Relaxed structures from a DFT study of interstitial H near the interface of pseudomorphic Si0.75Ge0.25 on Si(001)

They can include metastable forms and reference structures, such as a clean host or a free molecule. Learned potentials proposed many of the starting structures, and made any amorphous part.

A periodic cell (Ge30HSi210, charge +1), relaxed in HSE06:
241
Lattice="12.174 0 0 0 12.174 0 0 0 32.9198" pbc="T T T"
Si 7.912 0.591 0.682
Si 11.561 1.847 0.687
Si 3.035 3.023 0.707
Si 6.676 4.28 0.685
Ge 10.34 5.466 0.71
Si 1.827 6.674 0.704
Si 5.466 7.918 0.702
Ge 9.118 9.127 0.709
Ge 0.628 10.298 0.685
Si 4.267 11.557 0.711
Si 6.102 6.101 2.049
Ge 0.009 0.016 2.081
Si 3.655 1.206 2.075
Ge 7.306 2.435 2.077
Si 10.965 3.623 2.1
Si 2.401 4.84 2.055
Si 9.747 7.301 2.115
Si 1.226 8.467 2.102
Si 4.852 9.73 2.082
Si 8.465 10.971 2.081
Ge 4.244 5.488 3.431
Si 7.907 6.702 3.43
Si 1.861 0.601 3.46
Si 5.465 1.787 3.454
Si 9.16 3.019 3.471
Si 0.598 4.266 3.453
Si 11.576 7.884 3.469
Si 3.034 9.124 3.457
Si 6.664 10.345 3.454
Ge 10.3 11.561 3.489
Ge 8.527 4.87 4.846
Si 12.171 6.067 4.848
Si 3.602 7.31 4.833
Si 7.288 8.508 4.78
Si 10.966 9.7 4.817
Si 2.46 10.961 4.813
Si 6.083 12.168 4.832
Si 9.715 1.236 4.889
Ge 1.202 2.425 4.862
Ge 4.862 3.615 4.87
Si 7.881 0.633 6.215
Si 10.378 5.454 6.244
Si 1.813 6.672 6.215
Ge 5.472 7.874 6.195
Ge 9.128 9.07 6.192
Ge 0.61 10.362 6.211
Si 4.254 11.601 6.186
Si 11.527 1.816 6.267
Si 3.022 3.038 6.277
Si 6.702 4.24 6.255
Si 12.166 0.018 7.638
Si 3.641 1.204 7.602
Si 7.297 2.429 7.613
Si 10.951 3.641 7.633
Si 2.415 4.867 7.612
Si 6.07 6.04 7.613
Si 9.716 7.238 7.607
Si 1.192 8.489 7.567
Ge 4.877 9.777 7.591
Ge 8.536 10.967 7.604
Si 1.825 0.618 8.983
Si 5.464 1.823 8.952
Si 9.12 3.018 8.99
Si 0.605 4.256 8.995
Si 4.25 5.43 8.971
Si 7.895 6.636 8.956
Ge 11.543 7.908 8.996
Ge 2.986 9.146 8.979
Si 6.707 10.351 8.994
Si 10.369 11.568 9.019
Si 4.827 3.605 10.339
Si 8.479 4.839 10.337
Ge 6.113 0.019 10.377
Si 9.725 1.204 10.365
Si 1.241 2.44 10.35
Si 0.014 6.067 10.375
Ge 3.621 7.258 10.377
Ge 7.325 8.492 10.36
Si 10.95 9.757 10.406
Si 2.367 10.978 10.371
Ge 11.585 1.78 11.742
Si 6.669 4.177 11.685
Ge 10.313 5.482 11.732
Si 5.464 7.921 11.743
Si 7.949 0.626 11.788
Si 3.028 3.034 11.754
Si 1.79 6.664 11.792
Si 9.131 9.172 11.777
Si 0.601 10.336 11.77
Ge 4.215 11.572 11.759
Si 5.785 5.951 12.93
Si 7.308 2.441 13.141
Si 2.395 4.837 13.137
Si 9.766 7.356 13.112
Si 1.253 8.525 13.122
Si 3.6 1.229 13.15
Ge 10.947 3.639 13.178
Ge 4.875 9.716 13.201
Si 8.536 10.977 13.16
Si 0.01 12.125 13.168
H 6.987 6.22 13.935
Si 1.824 0.563 14.526
Ge 5.464 1.814 14.531
Si 9.089 3.065 14.54
Si 0.624 4.237 14.537
Ge 11.591 7.954 14.536
Si 10.357 11.555 14.527
Si 4.176 5.442 14.553
Si 3.018 9.105 14.563
Si 6.74 10.366 14.552
Si 8.213 6.803 14.761
Ge 9.718 1.218 15.924
Ge 1.235 2.406 15.932
Si 4.879 3.664 15.93
Ge 0.035 6.063 15.945
Si 3.658 7.298 15.915
Si 10.954 9.78 15.94
Si 2.433 10.939 15.914
Si 6.085 12.146 15.938
Si 8.569 4.84 15.988
Si 7.318 8.585 15.974
Si 7.881 0.592 17.318
Si 11.562 1.822 17.33
Si 3.082 3.047 17.315
Si 6.694 4.277 17.299
Si 1.876 6.695 17.327
Si 5.482 7.904 17.288
Si 9.16 9.15 17.326
Si 0.615 10.355 17.294
Si 4.253 11.548 17.284
Si 10.373 5.456 17.353
Si 3.668 1.205 18.656
Si 7.3 2.437 18.658
Si 10.972 3.634 18.701
Si 2.455 4.861 18.678
Si 6.094 6.093 18.667
Si 9.75 7.304 18.673
Si 1.228 8.527 18.658
Si 4.869 9.732 18.652
Si 8.522 10.962 18.686
Si 0.005 12.167 18.671
Si 1.837 0.608 20.019
Si 5.483 1.821 20.024
Si 9.126 3.035 20.03
Si 0.628 4.256 20.038
Si 4.274 5.476 20.033
Si 7.92 6.697 20.027
Si 11.58 7.91 20.024
Si 3.049 9.129 20.023
Si 6.692 10.336 20.024
Si 10.356 11.563 20.034
Si 9.741 1.212 21.39
Si 1.23 2.427 21.389
Si 4.878 3.646 21.387
Si 8.524 4.866 21.384
Si 0.009 6.085 21.386
Si 3.657 7.304 21.384
Si 7.305 8.518 21.388
Si 10.962 9.733 21.385
Si 2.443 10.956 21.381
Si 6.092 12.168 21.382
Si 7.917 0.598 22.744
Si 11.571 1.823 22.742
Si 3.051 3.04 22.746
Si 6.702 4.254 22.745
Si 10.353 5.473 22.739
Si 1.832 6.694 22.745
Si 5.481 7.908 22.745
Si 9.135 9.124 22.743
Si 0.615 10.345 22.74
Si 4.266 11.563 22.741
Si 3.657 1.213 24.102
Si 7.309 2.426 24.101
Si 10.961 3.648 24.101
Si 2.438 4.866 24.101
Si 6.089 6.08 24.102
Si 9.742 7.297 24.1
Si 1.221 8.52 24.101
Si 4.873 9.736 24.1
Si 8.526 10.949 24.104
Si 0.003 12.17 24.1
Si 1.828 0.606 25.458
Si 5.482 1.819 25.459
Si 9.134 3.035 25.458
Si 0.612 4.258 25.459
Si 4.263 5.472 25.459
Si 7.917 6.687 25.458
Si 11.567 7.908 25.458
Si 3.047 9.128 25.457
Si 6.698 10.34 25.459
Si 10.352 11.56 25.461
Si 9.741 1.212 26.821
Si 1.219 2.432 26.817
Si 4.871 3.644 26.815
Si 8.521 4.859 26.817
Si 0 6.082 26.818
Si 3.653 7.3 26.812
Si 7.308 8.513 26.815
Si 10.958 9.733 26.818
Si 2.437 10.954 26.815
Si 6.087 12.166 26.817
Si 7.911 0.601 28.175
Si 11.568 1.823 28.178
Si 3.046 3.039 28.174
Si 6.694 4.25 28.175
Si 10.346 5.467 28.174
Si 1.829 6.692 28.172
Si 5.48 7.903 28.168
Si 9.131 9.125 28.175
Si 0.612 10.343 28.172
Si 4.26 11.56 28.176
Si 3.652 1.214 29.536
Si 7.298 2.424 29.536
Si 10.956 3.646 29.54
Si 2.437 4.866 29.53
Si 6.078 6.076 29.53
Si 9.733 7.293 29.527
Si 1.221 8.518 29.531
Si 4.872 9.728 29.524
Si 8.521 10.952 29.535
Si 0.005 12.168 29.53
Si 1.827 0.602 30.894
Si 5.473 1.82 30.902
Si 9.123 3.031 30.892
Si 0.616 4.257 30.891
Si 4.255 5.472 30.898
Si 7.901 6.689 30.883
Si 11.563 7.9 30.876
Si 3.054 9.117 30.888
Si 6.69 10.342 30.888
Si 10.351 11.566 30.885
Si 8.491 4.858 32.235
Si 0.017 6.089 32.242
Si 7.271 8.507 32.239
Si 10.951 9.727 32.216
Si 2.473 10.952 32.237
Si 9.741 1.21 32.257
Si 1.218 2.43 32.252
Si 4.854 3.646 32.262
Si 3.647 7.296 32.265
Si 6.084 12.163 32.256

A periodic cell (Ge30HSi210, net moment 1 μB), relaxed in HSE06:
241
Lattice="12.174 0 0 0 12.174 0 0 0 32.9198" pbc="T T T"
Si 7.916 0.597 0.683
Si 11.565 1.852 0.687
Si 3.039 3.029 0.707
Si 6.681 4.286 0.685
Ge 10.345 5.472 0.71
Si 1.832 6.681 0.705
Si 5.472 7.924 0.701
Ge 9.122 9.133 0.71
Ge 0.632 10.305 0.687
Si 4.272 11.563 0.712
Si 6.109 6.106 2.049
Ge 0.015 0.023 2.083
Si 3.662 1.212 2.076
Ge 7.311 2.441 2.079
Si 10.97 3.627 2.1
Si 2.407 4.846 2.055
Si 9.754 7.306 2.116
Si 1.234 8.474 2.104
Si 4.861 9.735 2.082
Si 8.472 10.977 2.084
Ge 4.252 5.489 3.431
Si 7.915 6.704 3.43
Si 1.869 0.604 3.462
Si 5.472 1.79 3.457
Si 9.166 3.024 3.473
Si 0.604 4.267 3.451
Si 11.586 7.886 3.47
Si 3.046 9.128 3.458
Si 6.673 10.347 3.457
Ge 10.308 11.563 3.493
Ge 8.536 4.873 4.849
Si 0.006 6.066 4.846
Si 3.613 7.31 4.833
Si 7.299 8.508 4.782
Si 10.979 9.7 4.82
Si 2.476 10.965 4.813
Si 6.092 12.17 4.835
Si 9.723 1.239 4.89
Ge 1.212 2.428 4.864
Ge 4.872 3.619 4.873
Si 7.891 0.633 6.218
Si 10.389 5.455 6.247
Si 1.824 6.664 6.211
Ge 5.484 7.871 6.197
Ge 9.141 9.067 6.195
Ge 0.632 10.355 6.209
Si 4.266 11.607 6.194
Si 11.537 1.817 6.266
Si 3.033 3.039 6.281
Si 6.712 4.243 6.26
Si 0.015 0.015 7.626
Si 3.661 1.214 7.614
Si 7.31 2.43 7.616
Si 10.963 3.642 7.635
Si 2.432 4.866 7.619
Si 6.083 6.041 7.622
Si 9.726 7.236 7.616
Si 1.207 8.475 7.564
Ge 4.887 9.774 7.59
Ge 8.548 10.964 7.604
Si 1.839 0.62 8.982
Si 5.483 1.842 8.971
Si 9.133 3.02 8.991
Si 0.619 4.256 8.998
Si 4.265 5.431 8.983
Si 7.907 6.636 8.971
Ge 11.561 7.902 8.999
Ge 3.004 9.112 8.975
Si 6.718 10.341 8.991
Si 10.4 11.554 9
Si 9.765 1.19 10.332
Si 2.363 10.951 10.336
Ge 6.126 0.014 10.366
Si 1.261 2.444 10.355
Si 4.872 3.631 10.373
Si 8.489 4.832 10.35
Si 0.032 6.063 10.384
Ge 3.661 7.252 10.406
Ge 7.318 8.491 10.376
Si 10.959 9.75 10.406
Si 7.994 0.595 11.744
Ge 11.598 1.788 11.742
Si 6.686 4.248 11.746
Ge 10.321 5.5 11.733
Ge 4.212 11.524 11.715
Si 3.053 3.055 11.754
Si 1.812 6.664 11.796
Si 5.501 7.854 11.796
Si 9.144 9.149 11.776
Si 0.611 10.333 11.765
Si 3.57 1.181 13.077
Si 7.4 2.43 13.054
Si 9.701 7.329 13.141
Si 1.24 8.521 13.126
Ge 10.955 3.652 13.178
Si 2.446 4.856 13.156
Si 6.102 6.047 13.164
Ge 4.881 9.695 13.184
Si 8.54 10.958 13.15
Si 0.018 12.128 13.162
Ge 5.606 1.448 14.232
Si 1.827 0.58 14.527
Si 9.095 3.062 14.55
Si 0.642 4.265 14.528
Si 4.239 5.551 14.524
Si 7.915 6.682 14.528
Ge 11.554 7.948 14.514
Si 6.751 10.309 14.546
Si 10.361 11.547 14.516
Si 3.009 9.13 14.556
H 5.192 2.756 15.269
Ge 9.725 1.212 15.913
Ge 1.229 2.431 15.921
Si 8.511 4.882 15.912
Ge 0.014 6.08 15.939
Si 3.644 7.338 15.922
Si 7.325 8.492 15.911
Si 10.945 9.772 15.93
Si 2.423 10.958 15.909
Si 6.114 12.067 15.943
Si 4.769 3.986 16.164
Si 7.882 0.609 17.309
Si 11.556 1.838 17.323
Si 10.318 5.473 17.304
Si 1.856 6.717 17.321
Si 5.483 7.934 17.276
Si 9.128 9.136 17.285
Si 0.601 10.369 17.284
Si 4.242 11.57 17.277
Si 3.012 3.088 17.378
Si 6.728 4.339 17.354
Si 4.867 9.754 18.646
Si 12.171 0.009 18.662
Si 3.663 1.225 18.656
Si 7.288 2.45 18.655
Si 10.94 3.664 18.672
Si 2.408 4.905 18.713
Si 6.093 6.147 18.691
Si 9.736 7.317 18.656
Si 1.216 8.546 18.655
Si 8.511 10.958 18.657
Si 1.826 0.624 20.014
Si 5.475 1.841 20.025
Si 9.115 3.053 20.022
Si 0.578 4.288 20.048
Si 4.263 5.501 20.034
Si 7.919 6.738 20.043
Si 11.563 7.928 20.013
Si 3.043 9.149 20.014
Si 6.687 10.36 20.018
Si 10.34 11.574 20.015
Si 6.086 0.013 21.379
Si 9.731 1.226 21.378
Si 1.211 2.449 21.377
Si 4.866 3.669 21.385
Si 8.513 4.887 21.379
Si 12.155 6.114 21.396
Si 3.647 7.326 21.385
Si 7.302 8.552 21.398
Si 10.95 9.751 21.376
Si 2.435 10.973 21.377
Si 7.91 0.618 22.741
Si 11.559 1.836 22.735
Si 3.037 3.058 22.737
Si 6.692 4.274 22.742
Si 10.333 5.495 22.747
Si 1.82 6.714 22.741
Si 5.473 7.93 22.745
Si 9.13 9.152 22.749
Si 0.605 10.362 22.733
Si 4.259 11.58 22.737
Si 12.169 0.012 24.096
Si 3.648 1.232 24.095
Si 7.302 2.445 24.097
Si 10.952 3.664 24.096
Si 2.429 4.883 24.096
Si 6.082 6.1 24.099
Si 9.729 7.319 24.105
Si 1.211 8.538 24.099
Si 4.866 9.755 24.1
Si 8.521 10.974 24.108
Si 1.822 0.621 25.454
Si 5.475 1.835 25.453
Si 9.128 3.051 25.456
Si 0.604 4.272 25.455
Si 4.256 5.487 25.454
Si 7.907 6.705 25.461
Si 11.56 7.924 25.458
Si 3.039 9.145 25.455
Si 6.692 10.358 25.459
Si 10.348 11.579 25.463
Si 6.082 0.01 26.815
Si 9.738 1.229 26.822
Si 1.215 2.446 26.814
Si 4.867 3.66 26.811
Si 8.516 4.875 26.815
Si 12.169 6.096 26.816
Si 3.648 7.315 26.81
Si 7.301 8.531 26.817
Si 10.954 9.749 26.818
Si 2.432 10.97 26.814
Si 7.908 0.615 28.173
Si 11.567 1.837 28.178
Si 3.044 3.051 28.172
Si 6.69 4.263 28.173
Si 10.343 5.48 28.172
Si 1.825 6.705 28.171
Si 5.474 7.916 28.168
Si 9.128 9.138 28.175
Si 0.609 10.356 28.172
Si 4.257 11.574 28.175
Si 0.004 0.007 29.53
Si 3.651 1.227 29.535
Si 7.297 2.436 29.535
Si 10.956 3.659 29.541
Si 2.436 4.878 29.528
Si 6.077 6.088 29.528
Si 9.732 7.305 29.527
Si 1.22 8.53 29.531
Si 4.87 9.741 29.524
Si 8.519 10.965 29.534
Si 1.828 0.612 30.894
Si 5.474 1.829 30.902
Si 9.124 3.041 30.892
Si 0.617 4.267 30.891
Si 4.256 5.482 30.897
Si 7.902 6.698 30.881
Si 11.563 7.91 30.876
Si 3.054 9.127 30.889
Si 6.69 10.351 30.887
Si 10.351 11.575 30.885
Si 8.494 4.867 32.234
Si 0.021 6.099 32.243
Si 7.275 8.515 32.238
Si 10.954 9.736 32.217
Si 2.475 10.962 32.238
Si 9.742 1.219 32.257
Si 1.22 2.439 32.252
Si 4.856 3.655 32.261
Si 3.65 7.305 32.264
Si 6.086 12.172 32.257

A periodic cell (Ge30HSi210, net moment 1 μB), relaxed in HSE06:
241
Lattice="12.174 0 0 0 12.174 0 0 0 32.9198" pbc="T T T"
Si 7.913 0.604 0.682
Si 11.562 1.86 0.688
Si 3.036 3.036 0.707
Si 6.678 4.293 0.685
Ge 10.343 5.48 0.711
Si 1.829 6.688 0.706
Si 5.467 7.931 0.703
Ge 9.119 9.14 0.711
Ge 0.629 10.312 0.687
Si 4.267 11.57 0.711
Si 6.104 6.116 2.05
Ge 0.011 0.032 2.083
Si 3.658 1.222 2.075
Ge 7.309 2.45 2.078
Si 10.97 3.64 2.101
Si 2.405 4.855 2.057
Si 9.75 7.316 2.117
Si 1.229 8.483 2.105
Si 4.852 9.745 2.082
Si 8.467 10.986 2.083
Ge 4.246 5.506 3.434
Si 7.908 6.72 3.431
Si 1.862 0.62 3.461
Si 5.466 1.806 3.455
Si 9.163 3.041 3.469
Si 0.601 4.284 3.456
Si 11.579 7.902 3.472
Si 3.036 9.145 3.462
Si 6.663 10.365 3.453
Ge 10.301 11.578 3.491
Si 6.085 0.015 4.832
Ge 8.53 4.889 4.848
Si 3.606 7.329 4.837
Si 7.287 8.529 4.777
Si 10.97 9.718 4.821
Si 2.464 10.986 4.817
Si 9.719 1.259 4.886
Ge 1.207 2.444 4.866
Ge 4.866 3.635 4.874
Si 0.002 6.086 4.852
Si 7.884 0.663 6.21
Si 10.38 5.475 6.246
Si 1.817 6.694 6.22
Ge 5.476 7.897 6.199
Ge 9.124 9.095 6.188
Ge 0.615 10.383 6.215
Si 4.257 11.632 6.192
Si 11.529 1.837 6.267
Si 3.026 3.061 6.283
Si 6.705 4.266 6.259
Si 12.17 0.042 7.641
Si 3.653 1.238 7.616
Si 7.3 2.454 7.615
Si 10.953 3.662 7.635
Si 2.422 4.89 7.619
Si 6.075 6.065 7.619
Si 9.706 7.262 7.601
Si 1.202 8.513 7.574
Ge 4.878 9.805 7.59
Ge 8.542 11.002 7.596
Si 1.831 0.644 8.986
Si 5.473 1.871 8.975
Si 9.121 3.044 8.993
Si 0.606 4.28 8.995
Si 4.255 5.461 8.98
Si 7.898 6.662 8.968
Ge 11.531 7.941 8.978
Ge 3 9.162 8.991
Si 6.714 10.389 8.978
Si 10.371 11.592 9.021
Si 8.478 4.855 10.349
Si 12.168 6.103 10.349
Ge 7.321 8.541 10.343
Ge 6.117 0.047 10.374
Si 9.727 1.228 10.366
Si 1.25 2.467 10.354
Si 4.861 3.662 10.373
Ge 3.653 7.285 10.398
Si 10.946 9.778 10.407
Si 2.372 11.002 10.373
Ge 11.589 1.808 11.744
Si 6.68 4.261 11.746
Ge 10.312 5.52 11.73
Si 1.768 6.71 11.747
Si 7.95 0.64 11.791
Si 3.045 3.069 11.752
Si 5.506 7.919 11.758
Si 9.132 9.173 11.774
Si 0.601 10.358 11.765
Ge 4.219 11.599 11.762
Si 7.326 2.468 13.132
Si 2.378 4.899 13.077
Si 6.133 6.12 13.093
Si 9.688 7.347 13.139
Si 1.231 8.541 13.119
Si 3.6 1.26 13.152
Ge 10.957 3.671 13.177
Ge 4.878 9.729 13.183
Si 8.529 10.978 13.156
Si 0.005 12.145 13.163
Si 4.146 5.829 14.249
Si 1.818 0.593 14.52
Ge 5.502 1.756 14.519
Si 9.099 3.069 14.545
Si 0.648 4.274 14.529
Si 7.907 6.694 14.535
Ge 11.548 7.957 14.508
Si 3.003 9.153 14.547
Si 10.354 11.557 14.521
Si 6.743 10.334 14.554
H 4.535 4.581 15.247
Ge 9.723 1.216 15.92
Ge 1.233 2.429 15.921
Si 8.517 4.878 15.911
Ge 0.013 6.084 15.932
Si 3.633 7.37 15.915
Si 7.322 8.507 15.91
Si 10.945 9.775 15.93
Si 2.42 10.972 15.909
Si 6.1 12.108 15.94
Si 4.987 3.358 16.186
Si 7.887 0.583 17.318
Si 11.565 1.823 17.325
Si 10.326 5.458 17.303
Si 1.865 6.691 17.309
Si 5.491 7.905 17.268
Si 9.134 9.121 17.286
Si 0.607 10.355 17.283
Si 4.252 11.54 17.282
Si 3.043 2.987 17.384
Si 6.77 4.248 17.359
Si 1.227 8.523 18.647
Si 4.869 9.719 18.645
Si 3.654 1.159 18.698
Si 7.335 2.408 18.696
Si 10.955 3.645 18.672
Si 2.455 4.864 18.674
Si 6.086 6.089 18.655
Si 9.742 7.298 18.651
Si 8.52 10.935 18.663
Si 0.003 12.162 18.667
Si 1.822 0.574 20.046
Si 5.486 1.809 20.031
Si 0.616 4.254 20.02
Si 4.275 5.47 20.03
Si 7.917 6.692 20.015
Si 11.574 7.901 20.008
Si 3.047 9.12 20.016
Si 6.691 10.331 20.016
Si 10.35 11.548 20.021
Si 9.154 3.018 20.052
Si 9.757 1.192 21.399
Si 1.223 2.423 21.38
Si 4.877 3.639 21.385
Si 8.525 4.861 21.378
Si 0.006 6.08 21.377
Si 3.655 7.296 21.38
Si 7.305 8.511 21.381
Si 10.962 9.722 21.376
Si 2.437 10.929 21.397
Si 6.095 12.157 21.385
Si 7.92 0.592 22.744
Si 11.579 1.812 22.748
Si 3.047 3.035 22.739
Si 6.703 4.251 22.741
Si 10.352 5.471 22.735
Si 1.829 6.687 22.739
Si 5.48 7.904 22.74
Si 9.134 9.119 22.737
Si 0.608 10.327 22.747
Si 4.266 11.554 22.743
Si 3.655 1.209 24.097
Si 7.31 2.423 24.097
Si 10.96 3.644 24.097
Si 2.437 4.861 24.097
Si 6.09 6.077 24.098
Si 9.742 7.294 24.097
Si 1.218 8.507 24.105
Si 4.874 9.729 24.101
Si 8.529 10.943 24.103
Si 0.009 12.16 24.104
Si 1.832 0.602 25.46
Si 5.482 1.818 25.454
Si 9.134 3.035 25.456
Si 0.61 4.256 25.456
Si 4.263 5.471 25.454
Si 7.916 6.687 25.456
Si 11.564 7.903 25.462
Si 3.046 9.124 25.457
Si 6.7 10.338 25.459
Si 10.353 11.558 25.461
Si 9.742 1.212 26.819
Si 1.22 2.431 26.815
Si 4.872 3.645 26.812
Si 8.521 4.859 26.815
Si -0.001 6.079 26.82
Si 3.654 7.298 26.812
Si 7.309 8.513 26.815
Si 10.96 9.732 26.819
Si 2.44 10.951 26.816
Si 6.088 12.167 26.814
Si 7.911 0.605 28.173
Si 11.569 1.827 28.177
Si 3.047 3.042 28.172
Si 6.693 4.254 28.174
Si 10.345 5.469 28.175
Si 1.828 6.695 28.172
Si 5.48 7.905 28.168
Si 9.132 9.128 28.176
Si 0.614 10.346 28.173
Si 4.262 11.563 28.176
Si 0.006 -0.001 29.53
Si 3.653 1.219 29.535
Si 7.299 2.429 29.535
Si 10.957 3.65 29.541
Si 2.438 4.87 29.529
Si 6.079 6.08 29.529
Si 9.735 7.298 29.528
Si 1.223 8.522 29.531
Si 4.875 9.732 29.525
Si 8.522 10.957 29.534
Si 1.828 0.61 30.893
Si 5.474 1.828 30.902
Si 9.123 3.039 30.893
Si 0.616 4.266 30.891
Si 4.256 5.481 30.898
Si 7.902 6.697 30.883
Si 11.564 7.908 30.877
Si 3.055 9.125 30.889
Si 6.691 10.35 30.888
Si 10.352 11.574 30.885
Si 8.494 4.868 32.236
Si 0.02 6.1 32.243
Si 7.274 8.516 32.24
Si 10.953 9.736 32.217
Si 2.474 10.962 32.237
Si 9.742 1.22 32.257
Si 1.22 2.439 32.252
Si 4.856 3.655 32.262
Si 3.649 7.306 32.266
Si 6.085 12.172 32.256
